Relaxed point defects in HfZrO4 (P21)

Each is one defect in a periodic cell, named by the atoms that it adds and removes. Nearby atoms may have rearranged, and its site needn't be the most stable one. Unless it was free, the lattice is the bulk crystal's, which may come from another functional.

O in place of one Zr atom (Hf16O65Zr15, charge -6), loosely relaxed in r2SCAN:
96
Lattice="-0.0045 0 10.5335 10.1007 0 5.266 -0.0022 10.1568 5.2668" pbc="T T T"
O 2.023 0.124 1.981
O 2.917 3.292 3.371
O 0.187 6.475 3.79
O 0.028 1.23 3.942
O 5.172 1.287 3.875
O 0.091 4.034 4.204
O 2.938 0.434 4.545
O 7.814 0.748 4.509
Hf 3.548 2.443 5.018
Hf 1.113 0.111 5.406
Hf 6.127 0.052 5.409
Hf 1.231 5.198 5.437
O 1.629 2.103 5.672
O 2.09 8.216 5.772
O 7.273 3.184 5.942
O 2.824 4.033 6.14
O 4.858 6.311 6.344
O 9.778 1.212 6.399
O 4.738 1.317 6.491
O 5.192 3.901 6.879
O 7.295 5.83 7.14
O 7.131 0.658 7.157
O 2.093 5.99 7.222
O 1.984 0.394 7.356
Zr 1.183 2.449 7.678
Zr 6.216 7.56 7.68
Zr 1.188 7.777 7.67
Zr 6.284 2.506 7.805
Zr 3.746 4.971 7.897
Zr 8.944 0.091 8.03
Zr 9.035 5.074 8.023
Zr 3.829 10.093 8.025
Zr 3.84 0.017 8.06
O 2.936 3.06 8.523
O 2.984 8.177 8.518
O 7.914 8.316 8.54
O 7.957 3.289 8.608
O 5.223 6.294 9.005
O 0.156 1.324 9.138
O 5.189 1.251 9.144
O 0.163 6.416 9.073
O 0.269 3.849 9.262
O 0.175 8.923 9.272
O 5.258 8.866 9.282
O 5.218 3.772 9.42
O 2.856 5.767 9.746
O 7.76 0.802 9.764
O 7.874 5.867 9.791
O 2.818 0.727 9.898
Hf 9.059 2.587 10.333
Hf 3.845 7.547 10.278
Hf 8.892 7.641 10.305
Hf 3.843 2.549 10.401
Hf 1.105 0.023 10.729
Hf 6.185 0.014 10.682
Hf 6.253 5.047 10.663
Hf 1.19 5.066 10.72
O 2.321 3.46 11.145
O 2.157 8.299 11.115
O 7.195 8.362 11.16
O 7.328 3.293 11.253
O 4.904 6.339 11.618
O 9.866 6.379 11.683
O 4.776 1.262 11.755
O 9.635 1.28 11.868
O 4.828 8.902 11.896
O 9.809 8.883 11.858
O 4.955 3.798 11.986
O 10.055 3.847 11.964
O 7.241 5.803 12.432
O 2.185 5.897 12.393
O 7.077 0.656 12.467
Zr 6.219 7.619 12.94
Zr 1.185 7.738 12.914
Zr 6.239 2.553 13.067
Zr 8.847 0.042 13.345
Zr 3.772 4.977 13.314
Zr 8.974 5.109 13.295
O 2.934 8.325 13.797
O 7.919 8.329 13.823
O 7.975 3.272 13.868
O 5.208 6.342 14.294
O 5.238 8.899 14.543
O 5.286 3.803 14.633
O 0.132 8.967 14.551
O 2.803 5.936 14.955
O 7.919 5.811 15.073
Hf 3.864 7.597 15.54
Hf 8.927 7.637 15.575
Hf 9.014 2.603 15.666
Hf 6.256 4.997 15.966
O 7.225 8.368 16.428
O 9.785 3.952 17.023
O 9.943 6.449 16.968
O 4.823 8.836 17.135
O 9.863 8.946 17.119

O in place of one Zr atom (Hf16O65Zr15, charge -1, atomic moments summing to 0.9 μB), loosely relaxed in r2SCAN:
96
Lattice="-0.0045 0 10.5335 10.1007 0 5.266 -0.0022 10.1568 5.2668" pbc="T T T"
O 2.099 0.189 1.963
O 5.249 1.284 3.89
O 0.207 6.414 3.862
O 0.143 1.266 4.01
O 0.049 3.952 4.201
O 7.889 0.731 4.547
O 2.873 5.767 4.533
O 2.874 0.726 4.554
Hf 3.884 2.466 5.164
Hf 1.123 0.079 5.407
Hf 1.16 5.11 5.433
O 7.161 3.219 5.924
O 2.199 3.267 5.918
O 2.146 8.225 5.891
O 9.85 1.237 6.425
O 4.838 1.254 6.487
O 4.855 6.314 6.456
O 4.834 3.781 6.706
O 2.158 0.734 7.183
O 7.201 0.699 7.197
O 7.197 5.74 7.188
O 2.143 5.762 7.219
Zr 6.259 2.536 7.731
Zr 6.258 7.57 7.747
Zr 1.186 7.675 7.705
Zr 1.166 2.574 7.755
Zr 9.027 0.125 8.062
Zr 8.989 5.034 8.071
Zr 3.841 5.088 8.097
Zr 3.895 10.097 8.103
O 7.945 3.232 8.585
O 2.95 8.193 8.604
O 7.943 8.344 8.59
O 2.874 3.248 8.716
O 0.169 1.322 9.142
O 5.203 1.267 9.144
O 5.214 6.333 9.137
O 0.177 6.376 9.149
O 0.241 3.83 9.322
O 5.285 3.797 9.33
O 0.228 8.904 9.295
O 5.242 8.881 9.352
O 7.845 0.758 9.82
O 7.873 5.872 9.816
O 2.825 0.749 9.859
O 2.844 5.747 9.892
Hf 3.98 2.496 10.324
Hf 8.968 2.554 10.349
Hf 8.932 7.634 10.346
Hf 3.85 7.599 10.379
Hf 1.108 0.028 10.719
Hf 6.257 5.084 10.698
Hf 1.051 5.153 10.734
Hf 6.248 10.155 10.715
O 7.251 3.297 11.249
O 7.233 8.344 11.216
O 2.193 8.375 11.221
O 2.195 3.201 11.389
O 4.865 6.358 11.74
O 9.886 6.362 11.741
O 4.81 1.249 11.769
O 9.875 1.326 11.809
O 4.852 3.812 11.918
O 9.874 8.879 11.9
O 9.942 3.833 11.999
O 4.869 8.89 11.959
O 2.132 5.808 12.448
O 7.175 0.73 12.461
O 7.205 5.798 12.464
O 1.913 2.714 12.718
Zr 6.231 2.559 13.014
Zr 1.15 7.691 12.981
Zr 6.275 7.666 13.009
Zr 8.902 0.058 13.341
Zr 8.917 5.103 13.338
Zr 3.891 5.193 13.271
Zr 3.829 10.137 13.342
O 2.847 3.212 13.609
O 7.903 3.298 13.909
O 2.905 8.299 13.859
O 7.956 8.368 13.872
O 5.249 6.368 14.387
O 5.069 3.818 14.591
O 0.184 8.943 14.564
O 5.235 8.896 14.614
O 7.883 5.849 15.11
Hf 3.886 7.589 15.632
Hf 8.917 7.675 15.6
Hf 8.968 2.576 15.686
Hf 6.22 5.047 15.976
Hf 6.233 10.14 15.984
O 7.241 8.361 16.505
O 9.739 3.96 17.028
O 9.902 6.462 17.016
O 4.863 8.839 17.215
O 9.896 8.965 17.159

O in place of one Zr atom (Hf16O65Zr15, charge -3, atomic moments summing to 0.9 μB), loosely relaxed in r2SCAN:
96
Lattice="-0.0045 0 10.5335 10.1007 0 5.266 -0.0022 10.1568 5.2668" pbc="T T T"
O 2.045 0.028 1.992
O 1.813 2.83 2.77
O 3.056 3.176 3.269
O 5.259 1.289 3.914
O 0.214 6.417 3.851
O 0.104 1.253 4.028
O -0.003 3.978 4.23
O 7.882 0.723 4.541
O 2.89 5.732 4.537
O 2.881 0.707 4.587
Hf 3.896 2.507 5.153
Hf 6.228 0.011 5.442
Hf 1.123 0.085 5.405
Hf 1.158 5.117 5.43
O 2.091 8.099 5.813
O 2.171 3.249 5.889
O 7.172 3.207 5.937
O 9.821 1.219 6.426
O 4.859 6.321 6.449
O 4.829 1.257 6.499
O 4.862 3.799 6.685
O 2.13 0.701 7.197
O 7.19 0.687 7.195
O 2.139 5.742 7.211
O 7.21 5.76 7.191
Zr 1.177 2.579 7.749
Zr 6.243 7.601 7.723
Zr 1.211 7.702 7.688
Zr 6.233 2.526 7.755
Zr 3.835 0.003 8.083
Zr 9.01 0.119 8.066
Zr 8.995 5.037 8.052
Zr 3.849 5.091 8.084
Zr 3.82 10.118 8.089
O 2.95 3.198 8.524
O 7.916 3.239 8.59
O 2.984 8.168 8.586
O 7.941 8.34 8.579
O 0.168 1.326 9.144
O 5.197 1.257 9.139
O 5.247 6.344 9.127
O 0.179 6.392 9.116
O 0.234 3.839 9.283
O 0.225 8.906 9.296
O 5.24 8.896 9.331
O 5.25 3.813 9.354
O 7.811 0.765 9.815
O 2.862 5.811 9.836
O 7.881 5.868 9.818
O 2.814 0.728 9.878
Hf 8.929 7.631 10.34
Hf 3.852 2.553 10.376
Hf 8.948 2.555 10.355
Hf 3.86 7.602 10.367
Hf 6.19 0.005 10.706
Hf 6.255 5.082 10.697
Hf 1.108 0.016 10.756
Hf 1.169 5.04 10.751
O 2.284 3.411 11.08
O 7.222 8.34 11.2
O 2.189 8.385 11.2
O 7.254 3.293 11.253
O 4.877 6.356 11.721
O 9.883 6.36 11.73
O 4.781 1.265 11.775
O 9.861 1.326 11.814
O 4.864 8.896 11.949
O 9.841 8.865 11.893
O 4.903 3.824 11.961
O 9.937 3.834 11.99
O 7.163 0.714 12.455
O 7.217 5.806 12.464
O 2.175 5.862 12.452
Zr 6.226 2.556 13.034
Zr 1.154 7.692 12.963
Zr 6.271 7.663 13
Zr 8.903 0.064 13.345
Zr 3.884 5.149 13.28
Zr 8.947 5.114 13.335
O 2.911 8.305 13.844
O 7.92 3.281 13.905
O 7.955 8.36 13.868
O 5.244 6.363 14.373
O 5.182 3.827 14.608
O 0.176 8.95 14.563
O 5.234 8.891 14.601
O 7.896 5.842 15.108
Hf 3.866 7.575 15.612
Hf 8.943 7.648 15.602
Hf 8.977 2.578 15.683
Hf 6.241 5.047 15.98
O 7.235 8.356 16.485
O 9.716 3.954 17.015
O 9.928 6.444 17.016
O 4.83 8.851 17.189
O 9.889 8.961 17.153

O in place of one Zr atom (Hf16O65Zr15, charge -5, atomic moments summing to 0.9 μB), loosely relaxed in r2SCAN:
96
Lattice="-0.0045 0 10.5335 10.1007 0 5.266 -0.0022 10.1568 5.2668" pbc="T T T"
O 2.038 0.141 1.969
Zr 3.799 0.055 2.791
O 2.346 3.579 3.816
O 0.167 6.397 3.776
O 0.125 1.246 4.015
O 5.4 1.247 3.978
O 2.883 0.623 4.649
O 7.914 0.683 4.578
Hf 3.795 2.488 4.963
Hf 1.093 0.052 5.419
Hf 1.258 4.984 5.366
Hf 6.222 0.001 5.463
O 2.111 8.174 5.825
O 7.176 3.233 5.911
O 2.24 3.221 6.134
O 9.811 1.204 6.436
O 4.788 1.291 6.486
O 4.811 6.36 6.466
O 4.855 3.845 6.655
O 2.086 0.671 7.234
O 7.179 0.703 7.197
O 2.147 5.755 7.158
O 7.179 5.777 7.165
Zr 6.19 2.559 7.693
Zr 6.199 7.63 7.723
Zr 1.216 7.661 7.656
Zr 1.176 2.549 7.799
Zr 8.94 5.03 8.031
Zr 3.841 0.057 8.062
Zr 9.004 0.103 8.061
Zr 3.84 5.098 8.058
O 7.882 3.212 8.569
O 2.937 8.223 8.571
O 7.921 8.334 8.566
O 2.897 3.258 8.682
O 5.195 1.303 9.118
O 0.164 6.366 9.068
O 5.21 6.35 9.09
O 0.157 1.293 9.175
O 0.247 3.808 9.342
O 5.246 3.836 9.328
O 0.19 8.884 9.294
O 5.22 8.894 9.327
O 9.976 3.997 9.541
O 7.834 0.738 9.808
O 2.809 5.864 9.789
O 7.844 5.885 9.781
O 2.788 0.832 9.902
Hf 8.922 7.594 10.338
Hf 8.921 2.528 10.366
Hf 3.886 2.589 10.4
Hf 3.838 7.624 10.352
Hf 1.124 5.117 10.736
Hf 6.234 5.114 10.689
Hf 1.112 0 10.753
O 7.222 8.327 11.195
O 2.153 8.378 11.19
O 7.282 3.308 11.257
O 2.473 3.661 11.354
O 4.905 1.253 11.679
O 9.914 6.303 11.656
O 4.896 6.382 11.655
O 9.851 1.306 11.821
O 4.986 3.833 11.884
O 9.843 8.837 11.91
O 4.834 8.913 11.944
O 9.962 3.788 12.028
O 7.189 0.696 12.449
O 7.239 5.803 12.443
O 2.124 5.951 12.408
Zr 6.198 2.54 13.036
Zr 6.189 7.605 12.992
Zr 1.14 7.706 12.976
Zr 3.478 4.621 13.124
Zr 8.935 5.073 13.297
Zr 8.884 0.049 13.367
O 3.599 2.31 13.367
O 2.861 8.409 13.846
O 7.933 3.233 13.891
O 7.905 8.345 13.854
O 5.351 6.429 14.471
O 5.15 3.863 14.554
O 0.156 8.92 14.58
O 5.195 8.944 14.566
O 2.865 5.865 15.007
O 7.926 5.784 15.098
Hf 3.862 7.577 15.544
Hf 8.895 7.624 15.564
Hf 8.959 2.568 15.704
Hf 6.167 5.101 15.928
Hf 6.205 10.139 15.943
O 7.211 8.332 16.465
O 9.889 6.444 16.967
O 9.773 3.929 17.052
O 4.83 8.894 17.188
O 9.86 8.948 17.158

O in place of one Zr atom (Hf16O65Zr15, charge +1, atomic moments summing to 0.8 μB), loosely relaxed in r2SCAN:
96
Lattice="-0.0045 0 10.5335 10.1007 0 5.266 -0.0022 10.1568 5.2668" pbc="T T T"
O 2.229 0.995 2.017
O 1.908 2.285 2.411
O 2.916 2.864 3.086
O 5.292 1.26 3.923
O 0.181 6.402 3.865
O 0.143 1.232 4.024
O 0.059 3.928 4.179
O 2.825 5.812 4.516
O 2.895 0.669 4.589
O 7.928 0.703 4.569
Hf 3.879 2.436 5.2
Hf 1.138 0.036 5.434
Hf 1.14 5.104 5.419
O 7.158 3.219 5.914
O 2.195 3.283 5.917
O 2.257 8.54 6.039
O 9.824 1.296 6.437
O 4.852 6.32 6.446
O 4.852 1.239 6.505
O 4.827 3.774 6.703
O 7.214 0.704 7.212
O 2.17 0.756 7.186
O 7.191 5.71 7.176
O 2.182 5.858 7.154
Zr 6.251 2.539 7.742
Zr 1.134 2.565 7.726
Zr 6.297 7.543 7.744
Zr 1.185 7.663 7.737
Zr 8.976 0.099 8.125
Zr 8.962 5.033 8.11
Zr 3.866 5.119 8.056
Zr 4.018 10.099 8.152
O 7.941 3.227 8.595
O 7.962 8.33 8.6
O 2.897 8.372 8.626
O 2.854 3.28 8.67
O 0.169 1.309 9.134
O 5.208 1.255 9.127
O 5.204 6.349 9.13
O 0.16 6.364 9.12
O 0.149 3.843 9.274
O 5.264 3.809 9.319
O 0.218 8.878 9.323
O 5.273 8.88 9.371
O 7.841 0.761 9.841
O 2.812 5.887 9.786
O 7.858 5.878 9.807
O 2.834 0.733 9.868
Hf 3.987 2.494 10.334
Hf 8.957 2.548 10.353
Hf 3.857 7.63 10.375
Hf 8.925 7.643 10.355
Hf 1.135 5.124 10.634
Hf 1.095 0.064 10.655
Hf 6.233 5.087 10.694
Hf 6.276 10.146 10.759
O 2.188 3.316 10.852
O 7.222 3.294 11.238
O 7.257 8.347 11.248
O 2.202 8.354 11.26
O 4.828 6.349 11.738
O 9.896 6.398 11.734
O 4.842 1.232 11.761
O 9.873 1.295 11.808
O 4.801 3.798 11.924
O 9.944 8.965 11.941
O 9.914 3.833 11.965
O 4.878 8.877 11.982
O 2.135 5.734 12.417
O 7.175 5.794 12.447
O 7.184 0.72 12.478
Zr 6.211 2.553 12.991
Zr 1.174 7.619 12.985
Zr 6.261 7.643 13.031
Zr 8.901 0.018 13.323
Zr 8.892 5.109 13.319
Zr 3.884 5.18 13.281
Zr 3.833 10.127 13.35
O 7.859 3.293 13.887
O 2.867 8.295 13.9
O 7.945 8.363 13.895
O 5.227 6.353 14.388
O 5.014 3.801 14.589
O 0.203 8.935 14.599
O 5.205 8.875 14.654
O 7.86 5.833 15.088
Hf 8.903 2.566 15.616
Hf 8.916 7.623 15.612
Hf 3.848 7.616 15.668
Hf 6.195 5.042 15.958
Hf 6.236 10.117 15.989
O 7.265 8.35 16.514
O 9.78 3.873 17.046
O 9.874 6.333 17.001
O 9.914 8.891 17.188
O 4.912 8.833 17.267

Hf in place of one O atom (Hf17O63Zr16, charge +2), loosely relaxed in r2SCAN:
96
Lattice="-0.0045 0 10.5335 10.1007 0 5.266 -0.0022 10.1568 5.2668" pbc="T T T"
O 0.472 1.156 1.08
Zr 1.24 2.7 2.484
Zr 4.141 0.013 2.802
O 2.92 3.367 3.407
O 0.12 1.25 3.742
O 5.301 1.326 3.948
O 0.131 6.294 3.87
O 0.166 3.788 4.071
O 2.718 0.75 4.443
O 7.969 0.68 4.601
Hf 3.879 2.553 5.096
Hf 1.156 5.054 5.396
Hf 6.252 0.014 5.468
O 7.259 3.276 5.94
O 2.198 3.286 5.954
O 2.309 8.73 6.174
O 4.85 1.268 6.475
O 4.835 6.356 6.454
O 4.847 3.811 6.646
O 7.298 0.843 7.12
O 2.221 5.793 7.067
O 2.207 0.779 7.195
O 7.177 5.756 7.2
Zr 1.187 2.577 7.723
Zr 6.242 2.598 7.706
Zr 1.142 7.407 7.789
Zr 6.251 7.57 7.752
Hf 1.386 10.055 7.875
Zr 3.929 0.072 8.07
Zr 8.887 5.047 8.065
Zr 3.876 5.095 8.052
O 2.872 3.337 8.624
O 7.909 3.264 8.643
O 2.825 8.46 8.649
O 7.867 8.318 8.669
O 0.133 1.214 8.987
O 5.292 1.293 9.126
O 5.181 6.364 9.141
O 0.089 6.276 9.16
O 0.206 3.749 9.34
O 5.248 3.847 9.317
O 0.235 8.881 9.389
O 5.262 8.886 9.397
O 2.731 5.945 9.74
O 2.886 0.919 9.785
O 7.851 5.839 9.831
O 7.875 0.72 9.862
Hf 8.912 2.509 10.35
Hf 3.839 7.649 10.347
Hf 3.896 2.613 10.365
Hf 8.878 7.584 10.404
Hf 6.211 0 10.711
Hf 1.157 5.056 10.691
Hf 6.205 5.089 10.703
Hf 1.189 10.125 10.862
O 7.272 3.297 11.265
O 2.278 3.397 11.275
O 7.286 8.413 11.344
O 2.247 8.388 11.366
O 9.888 1.237 11.695
O 4.835 1.295 11.737
O 9.886 6.28 11.734
O 4.826 6.375 11.724
O 4.886 3.841 11.941
O 9.912 3.78 11.937
O 9.953 8.825 11.963
O 4.877 8.9 11.991
O 2.154 5.805 12.428
O 7.138 0.728 12.482
O 7.175 5.784 12.471
Zr 6.235 2.596 13.003
Zr 1.166 7.549 13.034
Zr 6.182 7.594 13.018
Zr 8.861 5.019 13.334
Zr 3.865 5.117 13.33
Zr 8.747 10.023 13.378
O 7.959 3.2 13.927
O 7.884 8.275 13.97
O 2.645 8.617 14.1
O 5.168 6.387 14.415
O 0.061 8.776 14.528
O 5.245 3.844 14.586
O 5.171 8.9 14.628
O 2.74 6.011 15.032
O 7.855 5.813 15.104
Hf 1.275 10.018 15.472
Hf 8.955 2.47 15.627
Hf 8.914 7.576 15.679
Hf 3.839 7.668 15.693
Hf 6.207 5.074 15.962
O 7.301 8.391 16.559
O 9.888 6.298 17.017
O 9.839 3.731 17.165
O 9.926 8.83 17.239
O 4.947 8.855 17.214
Zr 8.818 10.112 18.542

Hf in place of one O atom (Hf17O63Zr16, charge +4), loosely relaxed in r2SCAN:
96
Lattice="-0.0045 0 10.5335 10.1007 0 5.266 -0.0022 10.1568 5.2668" pbc="T T T"
O 2.296 0.828 1.974
Zr 1.122 2.697 2.33
Zr 4.156 0.005 2.61
O 2.834 3.281 3.351
O 5.131 1.278 3.85
O 0.041 6.259 3.817
O 0.168 3.693 3.958
O 7.772 0.892 4.543
O 2.573 0.745 4.783
Hf 3.786 2.535 5.104
Hf 1.115 5.006 5.293
Hf 6.152 0.05 5.42
O 2.127 3.271 5.924
O 7.257 3.35 5.943
O 2.289 8.329 5.977
O 4.795 1.28 6.44
O 9.894 1.281 6.403
O 4.845 6.342 6.377
O 4.827 3.804 6.576
O 2.292 5.627 6.887
O 7.222 5.846 7.043
O 7.102 0.822 7.11
O 0.306 9.064 7.313
O 2.316 0.93 7.425
Zr 1.124 2.649 7.732
Zr 6.212 2.6 7.668
Zr 1.449 7.246 7.658
Zr 6.251 7.571 7.682
Zr 8.683 0.004 7.952
Zr 3.927 5.026 8.005
Zr 8.83 5.038 7.951
Zr 4.002 0.042 8.136
O 7.915 3.247 8.575
O 2.854 3.343 8.619
O 2.784 8.581 8.596
O 7.812 8.307 8.706
Hf 1.34 10.063 8.783
O 0.107 6.447 9.04
O 0.18 1.272 9.123
O 5.299 1.3 9.131
O 5.187 6.348 9.083
O 0.17 3.88 9.225
O 5.218 3.816 9.263
O 5.212 8.898 9.282
O 2.655 6.092 9.47
O 7.777 5.746 9.674
O 7.944 0.79 9.75
O 2.92 0.716 9.923
O 9.935 8.95 9.921
O 0.018 9.197 9.965
Hf 3.844 2.517 10.329
Hf 8.905 2.518 10.344
Hf 3.906 7.621 10.332
Hf 8.711 7.438 10.391
Hf 6.175 5.025 10.645
Hf 1.147 5.13 10.561
Hf 6.325 0.026 10.671
O 2.165 3.288 11.121
O 7.251 3.283 11.21
O 2.273 8.202 11.35
O 7.375 8.582 11.367
Hf 1.216 9.93 11.579
O 4.936 1.275 11.68
O 4.842 6.334 11.658
O 10.002 6.404 11.67
O 9.911 1.257 11.76
O 9.86 3.865 11.831
O 4.881 3.771 11.89
O 4.891 8.885 11.913
O 7.307 5.959 12.231
O 2.239 5.603 12.25
O 7.209 0.704 12.467
O 0.084 8.801 12.682
Zr 6.28 2.534 12.995
Zr 6.23 7.63 12.973
Zr 8.878 5.135 13.247
Zr 1.428 7.229 13.176
Zr 3.916 4.983 13.274
O 7.924 3.343 13.834
O 7.95 8.331 13.891
O 2.859 8.485 13.904
O 5.191 6.319 14.312
O 5.21 3.782 14.552
O 5.318 8.88 14.583
O 2.631 6.033 14.778
O 7.826 5.857 14.974
Hf 3.89 7.631 15.546
Hf 8.926 2.576 15.584
Hf 8.855 7.548 15.621
Hf 6.189 5.059 15.875
Hf 1.185 10.126 16.014
O 7.379 8.455 16.572
O 9.978 6.388 16.93
O 9.864 3.874 17.052
O 4.958 8.859 17.126
Zr 8.818 10.106 18.814

Hf in place of one O atom (Hf17O63Zr16, charge +6), loosely relaxed in r2SCAN:
96
Lattice="-0.0045 0 10.5335 10.1007 0 5.266 -0.0022 10.1568 5.2668" pbc="T T T"
O 2.283 0.618 1.733
Zr 3.89 0.002 2.825
O 2.511 3.282 3.431
O 5.134 1.305 3.867
O 0.158 6.244 3.98
O 2.697 0.954 4.597
Hf 1.228 2.385 4.765
Hf 4.102 2.57 5.206
Hf 1.247 5.313 5.555
O 7.24 3.301 5.944
O 10.011 1.121 6.107
O 2.252 3.42 6.15
O 0.093 1.474 6.17
O 2.285 8.251 6.188
O 4.913 1.258 6.476
O 4.883 6.34 6.513
O 4.9 3.817 6.688
O 7.31 0.83 7.05
O 2.292 0.61 7.099
O 7.224 5.784 7.218
O 2.196 5.887 7.267
Zr 6.28 2.556 7.724
Zr 6.237 7.58 7.81
Zr 1.182 7.644 7.891
Zr 1.469 2.226 8.07
Zr 8.856 5.032 8.14
Zr 3.88 5.103 8.116
O 3.03 3.329 8.644
O 10.08 1.564 8.71
O 7.923 3.248 8.681
O 7.84 8.368 8.762
O 2.654 8.644 9.041
O 5.206 1.259 9.149
O 0.218 3.796 9.21
O 5.214 6.364 9.191
O 0.164 6.421 9.282
O 5.333 3.836 9.362
O 5.202 8.894 9.351
O 0.112 9.014 9.398
O 7.775 0.611 9.637
O 2.593 1.074 9.634
O 2.809 5.926 9.818
O 7.819 5.889 9.814
O 9.979 3.875 10.161
Hf 8.487 2.268 10.447
Hf 4.011 2.595 10.35
Hf 3.964 7.55 10.424
Hf 8.858 7.544 10.475
Hf 1.132 5.156 10.722
Hf 1.491 9.65 10.744
Hf 6.251 10.131 10.709
Hf 6.216 5.127 10.757
O 2.319 3.444 11.127
O 7.231 3.451 11.346
O 7.311 8.471 11.358
O 2.367 8.121 11.562
O 4.919 1.251 11.754
O 4.825 6.323 11.817
O 9.866 6.233 11.897
O 4.836 3.78 11.993
O 9.997 8.787 11.982
O 4.892 8.878 11.998
O 7.488 1.044 12.138
Zr 1.219 2.363 12.368
O 2.088 5.729 12.511
O 7.223 5.881 12.462
Zr 6.224 2.576 13.036
Zr 6.243 7.611 13.085
Zr 1.146 7.515 13.18
Zr 8.886 10.1 13.183
Zr 3.811 5.08 13.316
Zr 3.93 10.115 13.374
Zr 8.822 5.213 13.522
O 7.891 3.411 13.885
O 7.941 8.305 13.942
O 10.081 1.174 14.159
O 2.663 8.644 14.243
O 5.188 6.337 14.432
O 5.171 3.833 14.601
O 0.06 8.763 14.656
O 5.225 8.86 14.657
O 7.698 0.851 14.878
O 2.796 5.963 15.045
O 7.852 5.945 15.156
Hf 8.853 2.495 15.503
Hf 3.924 7.587 15.699
Hf 8.917 7.703 15.726
Hf 1.327 9.842 15.818
Hf 6.222 5.084 16.001
Hf 6.183 10.115 15.994
O 7.362 8.545 16.722
O 9.887 3.774 17.128
O 9.852 6.384 17.118
O 4.877 8.875 17.277
O 10.063 8.913 17.265
Zr 8.783 10.025 18.552

Hf in place of one O atom (Hf17O63Zr16, charge -2), loosely relaxed in r2SCAN:
96
Lattice="-0.0045 0 10.5335 10.1007 0 5.266 -0.0022 10.1568 5.2668" pbc="T T T"
Zr 1.21 2.936 2.36
Hf 0.8 0.352 2.928
O 2.903 3.407 3.395
O 5.095 1.258 3.85
O 0.199 6.377 3.94
O 0.15 3.845 4.045
O 2.601 0.652 4.412
O 7.853 0.774 4.562
O 2.838 5.893 4.585
Hf 3.816 2.561 5.042
Hf 6.114 0.082 5.374
Hf 1.16 5.1 5.471
O 2.141 3.267 5.936
O 7.176 3.274 5.951
O 2.304 8.5 6.009
O 4.721 1.294 6.424
O 10.062 1.412 6.402
O 4.854 6.364 6.511
O 4.808 3.842 6.65
O 7.078 0.903 7.054
O 2.171 0.779 7.224
O 2.164 5.764 7.167
O 7.184 5.787 7.233
Zr 1.153 2.618 7.745
Zr 6.181 2.623 7.716
Zr 6.227 7.632 7.775
Zr 1.227 7.657 7.804
Zr 3.908 0.041 8.045
Zr 3.68 9.988 7.971
Zr 3.854 5.125 8.11
Zr 8.887 5.145 8.127
O 2.892 3.265 8.561
O 7.871 3.331 8.642
O 3.108 8.016 8.57
O 7.959 8.308 8.672
O 0.161 1.301 9.113
O 5.245 1.28 9.087
O 5.303 6.31 9.189
O 0.231 6.36 9.222
O 0.197 3.838 9.312
O 5.311 8.858 9.333
O 5.197 3.805 9.358
O 0.118 8.915 9.434
O 2.882 0.774 9.741
O 7.845 0.657 9.758
O 2.881 5.799 9.871
O 7.913 5.875 9.908
Hf 8.97 2.447 10.244
Hf 3.843 2.523 10.387
Hf 3.912 7.588 10.383
Hf 8.973 7.678 10.42
Hf 6.2 0.005 10.734
Hf 1.224 0.093 10.654
Hf 6.261 5.007 10.717
Hf 1.161 5.145 10.709
Hf 1.099 10.133 10.955
O 2.207 3.435 11.081
O 7.237 3.171 11.212
O 2.194 8.305 11.247
O 7.376 8.521 11.361
O 4.903 1.276 11.677
O 9.814 1.29 11.792
O 4.891 6.345 11.758
O 9.917 6.425 11.797
O 9.893 3.863 11.923
O 4.863 8.918 11.887
O 4.863 3.803 11.973
O 9.952 9.01 12.012
O 2.368 1.138 12.234
O 7.181 0.654 12.484
O 7.18 5.694 12.475
O 2.197 5.83 12.487
Zr 6.222 2.511 12.999
Zr 6.205 7.604 13.003
Zr 1.227 7.618 13.076
Zr 8.264 9.74 13.239
Zr 8.879 0.023 13.392
Zr 3.913 5.123 13.365
Zr 8.907 5.126 13.378
O 7.942 3.236 13.86
O 8.01 7.808 13.932
O 2.933 8.363 13.89
O 5.265 6.352 14.458
O 5.252 3.809 14.61
O 0.214 8.916 14.65
O 5.271 8.892 14.597
O 7.982 5.653 15.236
Hf 8.908 2.586 15.649
Hf 3.898 7.644 15.663
Hf 8.953 7.559 15.731
Hf 6.213 5.074 15.994
O 7.28 8.339 16.525
O 9.727 3.934 17.103
O 9.931 6.39 17.119
O 4.921 8.86 17.171
O 9.903 8.869 17.328
